Relaxed structures from a DFT study of interstitial O near the interface of amorphous HfO2 on amorphous InGaZn4O7

They can include metastable forms and reference structures, such as a clean host or a free molecule. Learned potentials proposed many of the starting structures, and made any amorphous part.

A periodic cell (Ga11Hf40In11O158Zn44, charge +2), relaxed in r2SCAN:
264
Lattice="11 0 0 0 11 0 0 0 26.5684" pbc="T T T"
O 4.398 8.622 0.131
O 10.951 7.133 0.564
O 2.95 6.483 0.666
In 1.463 2.538 0.851
O 9.704 9.506 0.894
O 6.747 8.964 0.951
Zn 7.338 7.115 1.133
Zn 0.133 10.806 1.05
O 6.175 5.556 1.326
O 1.881 9.991 1.347
Zn 5.923 1.799 1.442
O 1.289 4.494 1.472
Zn 2.864 8.375 1.455
O 5.191 10.986 1.528
In 7.979 10.506 1.619
O 10.847 1.583 2.02
Zn 4.415 6.014 1.981
Zn 3.326 0.069 2.108
Zn 10.149 7.925 2.192
O 7.784 1.448 2.317
O 2.626 1.857 2.462
O 5.384 3.257 2.564
Zn 5.517 9.141 2.551
O 8.882 4.129 2.677
Zn 6.916 4.369 2.713
Ga 9.288 2.364 2.783
O 8.406 7.258 2.792
O 4.22 7.796 2.876
Zn 1.456 5.176 3.224
O 3.445 5.407 3.608
O 0.095 6.502 3.645
O 7.04 9.954 3.593
Zn 0.976 1.835 3.709
In 3.72 3.213 3.74
O 10.251 9.168 3.909
O 3.984 10.559 3.963
In 9.034 5.713 4.127
Zn 5.773 0.242 4.372
O 1.703 3.52 4.429
O 9.946 1.868 4.514
O 2.178 8.344 4.547
Zn 8.207 8.718 4.515
O 7.075 4.865 4.626
Ga 3.598 7.023 4.621
Zn 10.144 10.934 4.721
Ga 0.395 7.946 4.762
O 5.018 2.056 5.013
O 1.269 0.292 5.067
Ga 2.735 10.021 5.138
Zn 6.37 3.339 5.492
O 8.249 7.18 5.676
O 5.047 7.367 5.703
Zn 1.032 4.678 5.911
O 10.035 4.951 5.859
Zn 9.552 3.057 6.108
Zn 6.511 6.122 6.108
O 8.878 10.351 6.082
O 2.38 6.082 6.24
O 5.996 10.838 6.369
Ga 1.173 1.342 6.623
O 0.078 7.909 6.564
O 7.759 2.401 6.723
Zn 5.358 8.973 6.729
Zn 4.66 1.294 6.753
Ga 7.686 0.484 6.915
O 0.451 2.985 6.911
O 5.342 4.485 6.877
O 3.292 9.485 6.851
In 9.454 6.551 7.328
O 2.841 1.12 7.381
Zn 10.199 9.541 7.361
Zn 3.692 5.271 7.47
Zn 1.972 7.633 7.537
O 0.091 0.279 7.679
O 7.611 5.499 7.965
O 6.346 8.323 8.331
In 6.566 3.628 8.433
Ga 2.647 10.438 8.427
O 5.21 1.997 8.499
O 7.705 0.253 8.726
Zn 0.631 3.862 8.71
O 10.68 5.549 8.725
O 9.403 8.36 8.739
O 3.477 6.874 8.823
O 1.45 9.062 8.813
O 2.596 4.124 8.865
Zn 3.301 2.333 9.194
Ga 0.217 0.896 9.422
Zn 4.626 8.328 9.415
Zn 5.75 0.487 9.552
In 6.716 6.429 9.598
O 4.185 10.222 9.554
O 2.027 0.744 9.807
O 10.654 2.569 9.783
In 7.72 9.313 9.773
O 5.322 4.865 10.038
In 10.952 8.904 10.304
Zn 8.22 1.323 10.433
O 7.328 3.093 10.426
In 3.267 5.495 10.43
O 10.101 10.839 10.374
Ga 10.249 5.879 10.455
O 6.021 7.957 10.837
O 8.401 6.097 10.873
O 6.872 10.921 11.043
O 4.016 2.084 11.057
O 0.511 7.066 11.086
Zn 5.528 3.337 11.384
O 8.925 8.841 11.494
In 3.317 10.918 11.464
Zn 10.677 2.591 11.739
Zn 8.359 4.257 11.663
O 10.357 4.513 11.71
O 1.573 9.737 11.894
O 2.226 4.593 12.034
O 3.688 6.838 12.106
Zn 2.044 7.901 12.183
Zn 9.431 10.589 12.241
O 9.031 1.544 12.29
Zn 2.587 2.659 12.277
Zn 8.291 7.36 12.539
Ga 5.162 7.873 12.543
O 4.715 9.675 12.576
O 0.927 1.762 12.919
Zn 6.421 10.681 12.893
Zn 0.508 5.437 13.033
O 5.082 3.97 13.219
O 3.583 0.796 13.411
O 6.537 6.979 13.42
O 8.133 4.06 13.591
Zn 3.393 5.057 13.626
Zn 1.074 10.818 13.649
O 6.496 1.532 13.667
O 1.384 7.062 13.795
Ga 8.216 2.221 13.863
O 9.548 6.655 13.863
O 10.212 9.954 13.89
Zn 6.452 5.033 14.026
O 2.83 3.11 14.247
Zn 10.742 8.102 14.336
O 7.199 9.554 14.28
Hf 4.697 2.075 14.505
Zn 4.082 10.139 14.547
O 10.901 4.256 14.588
O 4.519 8.154 14.74
O 2.18 9.647 14.833
Hf 1.032 2.631 14.939
O 9.329 1.561 15.192
Hf 9.295 5.255 15.343
Hf 2.57 7.667 15.422
Hf 8.77 10.332 15.381
O 1.006 0.779 15.544
O 3.091 5.695 15.496
Hf 6.547 7.85 15.507
O 7.287 5.905 15.623
O 4.752 0.553 15.903
O 5.78 3.502 15.948
O 8.495 8.345 16.128
O 4.386 3.291 16.165
O 0.647 7.948 16.174
O 8.268 3.81 16.33
O 7.506 0.509 16.486
O 10.248 10.007 16.663
O 1.675 3.315 16.77
Hf 1.329 10.242 16.847
O 5.432 6.593 17.033
O 5.912 9.122 17
O 9.836 6.015 17.127
O 2.932 8.778 17.161
Hf 8.679 2.079 17.282
Hf 3.169 4.677 17.274
Hf 6.683 4.856 17.476
Hf 10.109 8.017 17.498
Hf 5.827 0.094 17.598
O 1.945 0.687 18.055
O 10.224 3.513 18.199
Hf 4.512 7.974 18.169
O 10.172 1.037 18.273
O 7.281 2.997 18.436
O 4.869 4.32 18.411
O 2.947 6.327 18.415
Hf 0.894 2.287 18.507
O 0.384 9.354 18.653
O 7.742 5.947 18.82
O 7.543 0.415 18.937
O 8.761 8.704 18.939
O 4.747 9.917 18.953
O 5.088 1.53 19.163
O 2.304 3.856 19.167
Hf 9.622 5.16 19.241
O 0.216 6.781 19.306
Hf 9.353 10.634 19.575
O 5.62 7.45 19.846
Hf 4.21 3.26 20.051
Hf 1.811 5.709 20.169
Hf 7.231 2.049 20.343
Hf 7.67 7.701 20.307
Hf 1.089 8.852 20.418
Hf 4.375 0.019 20.539
O 0.659 2.022 20.52
O 8.643 3.725 20.497
O 2.411 10.37 20.599
O 9.011 1.188 20.832
O 10.97 4.686 20.794
O 2.693 7.591 20.763
O 8.979 6.441 21.026
O 5.886 3.46 21.104
O 10.874 10.39 21.062
O 3.359 1.727 21.168
O 3.545 4.973 21.211
O 8.345 9.572 21.292
O 6.181 0.548 21.403
Hf 10.059 2.784 21.58
Hf 4.699 7.419 21.69
Hf 1.608 0.781 21.878
O 4.721 9.482 21.885
O 10.978 8 22.065
O 6.719 8.018 22.172
O 1.399 5.919 22.368
O 5.782 5.911 22.63
Hf 10.206 5.938 22.551
O 7.815 2.526 22.703
Hf 6.615 10.065 22.695
O 1.71 3.194 22.932
Hf 9.924 9.876 22.871
O 10.844 1.175 22.972
Hf 6.526 4.082 22.981
O 1.59 9.754 23.031
O 10.303 3.956 23.241
Hf 2.924 4.639 23.155
O 3.605 7.301 23.394
Hf 1.58 7.726 23.447
O 8.279 5.469 23.531
O 4.625 3.494 23.642
O 8.303 10.883 23.582
O 2.414 0.978 23.808
O 8.886 8.234 23.764
Hf 7.114 7.111 24.109
O 5.735 0.623 24.234
Hf 0.528 2.481 24.517
O 10.989 6.747 24.496
O 6.092 8.924 24.505
Hf 7.736 1.488 24.666
O 10.767 9.719 24.787
Hf 4.069 1.887 24.86
Zn 9.12 4.126 24.914
O 2.474 5.664 24.867
O 7.167 3.568 25.004
O 9.523 2.136 25.14
Hf 1.846 10.435 25.053
O 5.617 6.121 25.259
O 2.155 8.414 25.281
Hf 3.913 7.147 25.488
O 2.408 2.93 25.578
Hf 9.864 8.122 25.664
O 3.683 0.053 25.799
O 10.983 4.12 25.753
O 8.17 7.072 25.935
O 0.806 0.918 26.049
Hf 5.565 10.185 26.069
O 7.295 0.37 26.329
Zn 5.918 4.425 26.284
O 5.146 2.623 26.396
Hf 1.094 5.665 26.409

A periodic cell (Ga11Hf40In11O158Zn44), relaxed in r2SCAN:
264
Lattice="11 0 0 0 11 0 0 0 26.5684" pbc="T T T"
O 4.391 8.579 0.126
O 10.936 7.093 0.56
O 2.941 6.445 0.663
In 1.463 2.506 0.84
O 6.765 8.941 0.922
O 9.708 9.474 0.884
Zn 7.336 7.084 1.115
Zn 0.134 10.774 1.055
O 6.168 5.528 1.317
Zn 5.895 1.766 1.435
Zn 2.861 8.345 1.444
O 1.87 9.954 1.389
O 1.267 4.463 1.475
O 5.167 10.951 1.516
In 7.977 10.489 1.59
O 10.848 1.559 2.023
Zn 4.422 6 1.976
Zn 3.318 0.042 2.128
Zn 10.155 7.909 2.186
O 7.796 1.427 2.297
O 2.619 1.841 2.463
Zn 5.526 9.122 2.513
O 5.389 3.22 2.576
O 8.886 4.114 2.682
Zn 6.911 4.347 2.705
Ga 9.289 2.35 2.774
O 8.412 7.245 2.787
O 4.22 7.786 2.876
Zn 1.465 5.169 3.215
O 3.446 5.399 3.604
O 7.03 9.947 3.583
Zn 0.977 1.829 3.706
In 3.728 3.195 3.736
O 0.106 6.503 3.655
O 10.248 9.172 3.913
O 3.967 10.584 3.995
In 9.03 5.704 4.124
Zn 5.765 0.211 4.403
O 1.709 3.51 4.433
O 9.946 1.876 4.516
Zn 8.197 8.695 4.465
O 7.073 4.882 4.626
Ga 3.591 7.026 4.617
O 2.178 8.362 4.556
Zn 10.131 10.94 4.72
Ga 0.397 7.955 4.769
O 5.026 2.056 5.037
O 1.258 0.298 5.084
Ga 2.728 10.033 5.165
Zn 6.362 3.36 5.486
O 8.263 7.201 5.674
O 5.028 7.378 5.719
Zn 1.036 4.69 5.897
O 10.035 4.962 5.863
Zn 9.553 3.065 6.108
Zn 6.512 6.149 6.094
O 8.873 10.392 6.094
O 2.37 6.1 6.201
O 5.979 10.831 6.403
Ga 1.181 1.362 6.629
O 0.092 7.953 6.579
O 7.757 2.423 6.734
Zn 4.675 1.319 6.78
Zn 5.297 8.954 6.829
Ga 7.667 0.502 6.928
O 0.461 3.009 6.921
O 5.34 4.497 6.883
O 3.262 9.495 6.888
In 9.455 6.588 7.323
O 2.85 1.134 7.383
Zn 3.712 5.347 7.434
Zn 10.189 9.587 7.359
Zn 1.992 7.698 7.543
O 0.078 0.33 7.692
O 7.61 5.552 7.976
In 6.57 3.683 8.44
O 6.25 8.351 8.436
O 5.215 2.041 8.527
Ga 2.664 10.482 8.479
O 7.68 0.287 8.741
Zn 0.632 3.919 8.707
O 10.691 5.609 8.717
O 3.484 6.909 8.738
O 9.371 8.42 8.736
O 2.59 4.176 8.89
O 1.443 9.13 8.852
Zn 3.307 2.393 9.212
Ga 0.234 0.98 9.421
Zn 5.749 0.53 9.589
In 6.739 6.507 9.618
O 4.183 10.264 9.626
Zn 4.56 8.323 9.686
O 2.039 0.835 9.81
O 10.645 2.645 9.797
In 7.696 9.378 9.816
O 5.35 4.942 10.066
In 10.903 9 10.292
Zn 8.251 1.389 10.444
O 7.362 3.162 10.433
In 3.29 5.574 10.395
O 10.085 10.963 10.375
Ga 10.293 5.966 10.453
O 8.451 6.135 10.872
O 0.544 7.17 11.04
O 6.27 8.062 10.967
O 6.9 0.03 11.089
O 4.029 2.176 11.075
Zn 5.56 3.389 11.392
In 3.343 0.056 11.535
O 3.765 7.362 11.532
O 8.994 8.936 11.49
Zn 8.46 4.297 11.649
O 10.493 4.601 11.7
Zn 10.691 2.652 11.76
O 1.571 9.929 11.938
Zn 2.062 8.078 12.07
O 2.445 4.759 12.154
Zn 9.441 10.705 12.248
O 9.031 1.65 12.347
Zn 2.678 2.744 12.388
Zn 8.233 7.471 12.482
Ga 5.181 8.013 12.604
O 4.745 9.822 12.621
Zn 6.436 10.795 12.948
O 0.968 1.907 12.958
Zn 0.67 5.502 13.005
O 5.149 3.993 13.246
O 6.527 6.974 13.421
O 3.635 0.963 13.492
O 8.283 4.15 13.579
O 1.498 7.184 13.68
Zn 1.087 10.927 13.694
O 6.489 1.606 13.763
Zn 3.502 4.989 13.836
O 9.577 6.8 13.786
O 10.247 10.019 13.853
Ga 8.207 2.304 13.969
Zn 6.55 5.048 13.956
Zn 10.843 8.194 14.236
O 7.212 9.513 14.229
O 2.863 3.18 14.403
O 10.971 4.404 14.605
O 4.509 8.127 14.612
Zn 4.072 10.255 14.57
Hf 4.751 2.213 14.692
O 2.188 9.732 14.906
Hf 1.029 2.713 14.985
O 9.329 1.512 15.229
Hf 9.368 5.47 15.26
Hf 8.776 10.254 15.34
Hf 2.572 7.711 15.405
O 3.011 5.747 15.531
Hf 6.529 7.779 15.517
O 0.987 0.861 15.593
O 7.308 5.814 15.621
O 7.321 3.209 15.853
O 4.761 0.647 16.013
O 4.855 3.73 16.114
O 0.628 7.818 16.09
O 8.49 8.258 16.095
O 8.564 3.804 16.356
O 7.533 0.335 16.5
O 10.298 9.915 16.567
O 1.712 3.32 16.813
O 5.849 9.071 16.944
Hf 1.335 10.294 16.872
O 5.383 6.55 16.972
Hf 3.287 4.598 17.209
O 9.851 5.989 17.154
O 2.898 8.751 17.183
Hf 8.693 1.922 17.297
Hf 6.529 4.645 17.366
Hf 10.15 7.997 17.484
Hf 5.845 0.03 17.632
O 1.994 0.697 18.076
O 10.205 3.421 18.199
Hf 4.476 7.885 18.171
O 10.199 0.929 18.251
O 7.292 2.926 18.392
O 2.993 6.245 18.396
Hf 0.902 2.277 18.52
O 4.874 4.287 18.546
O 0.348 9.386 18.639
O 7.642 5.794 18.728
O 7.57 0.395 18.917
O 8.737 8.66 18.886
O 4.771 9.841 18.956
O 5.093 1.471 19.189
O 2.317 3.791 19.191
Hf 9.49 5.05 19.2
O 0.317 6.877 19.339
Hf 9.375 10.568 19.586
O 5.608 7.395 19.831
Hf 4.185 3.198 20.105
Hf 1.824 5.658 20.127
Hf 7.645 7.663 20.267
Hf 7.219 1.997 20.352
Hf 1.065 8.741 20.383
O 0.66 1.964 20.52
O 8.612 3.662 20.496
Hf 4.361 10.942 20.54
O 2.401 10.284 20.571
O 10.935 4.661 20.732
O 2.719 7.538 20.72
O 9.012 1.133 20.821
O 8.976 6.399 20.92
O 5.877 3.394 21.128
O 10.877 10.315 21.059
O 3.35 1.632 21.204
O 3.541 4.938 21.22
O 8.345 9.505 21.259
O 6.184 0.471 21.387
Hf 10.057 2.727 21.567
Hf 4.686 7.356 21.685
Hf 1.597 0.683 21.866
O 4.709 9.424 21.89
O 6.715 7.961 22.147
O 10.952 7.951 22.068
O 1.384 5.882 22.342
Hf 10.191 5.879 22.48
O 5.745 5.862 22.641
O 7.795 2.469 22.684
Hf 6.6 10.01 22.703
O 10.832 1.121 22.943
O 1.7 3.174 22.927
Hf 9.902 9.834 22.867
Hf 6.535 4.042 22.99
O 1.603 9.696 23.03
O 10.287 3.916 23.21
Hf 2.917 4.603 23.158
O 8.27 5.459 23.44
O 3.58 7.27 23.386
Hf 1.55 7.671 23.456
O 4.614 3.45 23.639
O 8.287 10.849 23.554
O 2.359 0.945 23.81
O 8.847 8.226 23.771
Hf 7.103 7.053 24.094
O 5.722 0.561 24.218
Hf 0.523 2.424 24.498
O 10.956 6.696 24.486
O 6.069 8.864 24.497
Hf 7.746 1.472 24.648
O 10.757 9.67 24.769
Hf 4.064 1.845 24.858
Zn 9.135 4.108 24.911
O 2.449 5.64 24.859
O 7.185 3.553 24.985
Hf 1.836 10.389 25.048
O 9.536 2.06 25.107
O 5.598 6.078 25.253
O 2.126 8.364 25.291
Hf 3.905 7.114 25.481
O 2.395 2.894 25.568
O 10.981 4.075 25.743
Hf 9.844 8.073 25.65
O 3.67 10.994 25.775
O 8.177 6.985 25.911
O 0.81 0.869 26.06
Hf 5.562 10.145 26.062
O 7.283 0.347 26.31
Zn 5.907 4.37 26.279
O 5.11 2.57 26.379
Hf 1.079 5.627 26.403

A periodic cell (Ga11Hf40In11O158Zn44, charge -1, net moment 1 μB), relaxed in r2SCAN:
264
Lattice="11 0 0 0 11 0 0 0 26.5684" pbc="T T T"
O 4.357 8.608 0.113
O 2.93 6.462 0.643
O 10.926 7.121 0.551
In 1.465 2.523 0.842
O 6.747 8.954 0.905
O 9.696 9.5 0.874
Zn 7.338 7.102 1.104
Zn 0.131 10.789 1.053
O 6.167 5.552 1.337
Zn 5.905 1.769 1.41
Zn 2.84 8.357 1.436
O 1.27 4.483 1.465
O 1.839 9.957 1.465
O 5.152 10.959 1.532
In 7.961 10.494 1.589
O 10.853 1.574 2.023
Zn 4.408 6.018 1.959
Zn 3.307 0.045 2.142
Zn 10.151 7.928 2.177
O 7.798 1.421 2.33
O 2.622 1.853 2.459
Zn 5.518 9.121 2.501
O 5.4 3.217 2.566
O 8.889 4.113 2.682
Zn 6.912 4.354 2.708
Ga 9.293 2.349 2.783
O 8.416 7.245 2.78
O 4.207 7.793 2.868
Zn 1.468 5.163 3.215
O 3.452 5.398 3.594
O 7.03 9.93 3.576
Zn 0.986 1.826 3.71
In 3.742 3.196 3.732
O 0.109 6.492 3.653
O 10.256 9.16 3.909
O 3.968 10.585 4.005
In 9.037 5.703 4.123
Zn 5.774 0.207 4.385
O 1.721 3.508 4.43
O 9.963 1.866 4.517
Zn 8.2 8.689 4.474
O 7.084 4.869 4.632
Ga 3.602 7.016 4.615
O 2.184 8.344 4.566
Zn 10.144 10.928 4.719
Ga 0.401 7.94 4.768
O 5.037 2.049 5.028
O 1.263 0.283 5.083
Ga 2.735 10.016 5.171
Zn 6.377 3.345 5.493
O 8.277 7.185 5.673
O 5.048 7.365 5.7
Zn 1.049 4.677 5.904
O 10.048 4.945 5.86
Zn 9.566 3.051 6.112
Zn 6.522 6.133 6.109
O 8.883 10.367 6.085
O 2.39 6.077 6.214
O 5.997 10.81 6.381
Ga 1.19 1.337 6.636
O 0.1 7.925 6.577
O 7.776 2.397 6.728
Zn 4.688 1.288 6.765
Zn 5.321 8.937 6.82
Ga 7.676 0.476 6.929
O 0.476 2.989 6.92
O 5.353 4.48 6.886
O 3.286 9.466 6.884
In 9.467 6.561 7.33
O 2.864 1.102 7.373
Zn 10.199 9.562 7.357
Zn 3.723 5.314 7.464
Zn 2.011 7.663 7.55
O 0.075 0.312 7.69
O 7.628 5.52 7.974
In 6.585 3.651 8.443
O 6.282 8.302 8.401
O 5.247 2.002 8.497
Ga 2.696 10.448 8.478
O 7.695 0.247 8.738
Zn 0.651 3.874 8.716
O 10.688 5.551 8.726
O 9.382 8.384 8.722
O 3.485 6.861 8.767
O 1.451 9.108 8.831
O 2.606 4.137 8.902
Zn 3.34 2.36 9.211
Ga 0.261 0.925 9.432
Zn 5.768 0.532 9.632
In 6.763 6.459 9.631
O 4.217 10.225 9.612
Zn 4.576 8.276 9.669
O 2.068 0.797 9.802
O 10.681 2.593 9.816
In 7.691 9.329 9.808
O 5.374 4.891 10.055
In 10.915 8.941 10.279
Zn 8.318 1.347 10.425
O 7.412 3.11 10.417
In 3.301 5.505 10.443
O 10.097 10.897 10.359
Ga 10.314 5.903 10.471
O 8.471 6.074 10.889
O 6.228 8.02 10.924
O 4.127 2.105 11.021
O 0.566 7.122 11.017
O 6.955 10.994 11.1
Zn 5.627 3.343 11.401
In 3.376 0.017 11.533
O 8.991 8.844 11.475
O 3.749 7.284 11.565
Zn 8.481 4.242 11.681
O 10.512 4.552 11.734
Zn 10.815 2.617 11.777
O 1.602 9.895 11.917
Zn 2.054 8.036 12.092
O 2.474 4.647 12.203
Zn 9.414 10.614 12.227
O 9.135 1.592 12.33
Zn 2.892 2.644 12.493
Zn 8.32 7.376 12.549
Ga 5.174 7.952 12.598
O 4.765 9.761 12.584
O 1.089 1.877 12.974
Zn 6.428 10.751 12.951
Zn 0.61 5.458 13.107
O 5.224 3.951 13.22
O 3.803 0.966 13.45
O 6.552 6.973 13.402
O 8.235 4.059 13.594
O 1.469 7.145 13.682
Zn 1.051 10.885 13.676
O 6.575 1.546 13.778
Zn 3.594 4.921 13.832
O 10.261 9.943 13.81
Ga 8.297 2.233 13.909
O 9.577 6.647 13.887
Zn 6.566 5.06 13.983
O 7.266 9.511 14.239
Zn 10.791 8.095 14.33
O 3.054 3.105 14.539
Zn 4.001 10.19 14.512
O 4.493 8.113 14.598
O 10.963 4.297 14.672
Hf 4.958 2.132 14.872
O 2.103 9.677 14.883
Hf 1.179 2.716 14.985
O 9.202 1.453 15.294
Hf 2.525 7.677 15.412
Hf 8.861 10.207 15.372
Hf 9.348 5.308 15.468
O 3.056 5.73 15.479
Hf 6.555 7.854 15.501
O 0.98 0.891 15.589
O 7.305 5.911 15.615
O 4.53 0.449 15.985
O 5.068 3.902 16.036
O 0.617 7.546 16.129
O 8.512 8.274 16.153
O 8.267 3.827 16.324
O 10.468 9.787 16.463
O 6.433 1.996 16.572
O 7.626 0.08 16.66
O 1.74 3.398 16.828
O 5.826 9.103 16.932
Hf 1.406 10.364 16.905
O 5.361 6.593 16.979
Hf 3.337 4.674 17.203
O 2.867 8.793 17.169
Hf 8.55 2.024 17.32
Hf 6.567 4.806 17.349
O 9.777 5.972 17.326
Hf 5.807 0.154 17.566
Hf 10.227 7.979 17.563
O 2.04 0.803 18.073
O 10.187 0.945 18.143
Hf 4.492 7.995 18.136
O 10.136 3.394 18.239
O 2.98 6.291 18.345
Hf 0.895 2.351 18.476
O 4.892 4.293 18.5
O 0.386 9.518 18.638
O 7.558 3.395 18.682
O 7.531 6.056 18.752
O 7.607 0.727 18.937
O 8.774 8.812 18.892
O 4.766 9.953 18.921
O 5.092 1.571 19.205
O 2.321 3.858 19.181
Hf 9.137 4.863 19.257
O 0.438 7.096 19.348
Hf 9.404 10.717 19.562
O 5.564 7.517 19.825
Hf 4.176 3.259 20.089
Hf 1.797 5.74 20.077
Hf 7.635 7.748 20.195
Hf 1.077 8.822 20.387
Hf 4.389 0.023 20.525
O 0.754 1.986 20.47
Hf 7.244 2.114 20.516
O 10.897 4.725 20.626
O 2.435 10.361 20.559
O 2.723 7.596 20.734
O 8.967 6.472 20.842
O 9.094 1.291 20.855
O 8.581 3.787 20.921
O 5.841 3.528 21.139
O 10.872 10.393 21.053
O 3.391 1.695 21.245
O 3.5 5 21.213
O 8.334 9.626 21.278
O 6.211 0.505 21.372
Hf 10.252 2.805 21.57
Hf 4.667 7.439 21.681
Hf 1.644 0.724 21.869
O 4.713 9.498 21.895
O 6.728 8.009 22.112
O 10.914 8.013 22.072
O 1.325 5.921 22.311
Hf 10.136 5.926 22.416
O 5.696 5.947 22.668
Hf 6.616 10.042 22.689
O 7.503 2.387 22.768
Hf 9.871 9.895 22.841
O 10.855 1.183 22.933
O 1.628 3.196 22.871
Hf 6.494 4.121 23.017
O 1.616 9.737 23.006
Hf 2.859 4.635 23.117
O 10.277 3.98 23.227
O 8.238 5.517 23.411
O 3.539 7.334 23.379
Hf 1.507 7.704 23.444
O 8.271 10.889 23.607
O 4.563 3.519 23.658
O 2.373 0.988 23.812
O 8.816 8.282 23.766
Hf 7.081 7.108 24.08
O 5.672 0.583 24.258
Hf 0.489 2.465 24.515
O 10.923 6.73 24.476
O 6.042 8.899 24.486
Hf 7.688 1.523 24.669
O 10.753 9.703 24.743
O 2.412 5.68 24.825
Hf 4.052 1.883 24.859
Zn 9.118 4.174 24.916
O 7.194 3.637 25.019
Hf 1.82 10.423 25.02
O 9.507 2.099 25.078
O 5.582 6.124 25.266
O 2.093 8.402 25.287
Hf 3.88 7.147 25.455
O 2.36 2.94 25.557
Hf 9.833 8.107 25.628
O 3.627 0.041 25.813
O 10.945 4.111 25.76
O 8.17 7.011 25.898
O 0.791 0.892 26.055
Hf 5.525 10.178 26.058
Zn 5.896 4.417 26.294
O 7.223 0.403 26.352
O 5.101 2.614 26.377
Hf 1.064 5.654 26.393
